Relaxed surfaces of TaTi2ZnC2 (P63/mmc)

Miller indices refer to the conventional cell with roughly a = 3.1 Å, c = 18.4 Å. A slab's termination, or an adsorbate's site, needn't be the most stable one. Unless it was free, the lattice is the bulk crystal's, which may come from another functional.

A (0001) slab (4 C, 2 Ta, 4 Ti and 2 Zn atoms), relaxed in r2SCAN with the first 5 atoms held:
12
Lattice="3.1093 0 0 -1.5547 2.6927 0 0 0 31.0969" pbc="T T F"
Ti 1.555 0.898 12.262
Zn 0 0 14.453
Ti 1.555 0.898 16.644
C 0 1.795 17.711
Ta 0 0 19.05
Ti 0 1.795 7.48
C 1.555 0.898 8.502
Ta 0 0 9.865
C 0 1.795 11.197
C 1.555 0.898 20.394
Ti 0 1.795 21.463
Zn 0 0 23.536
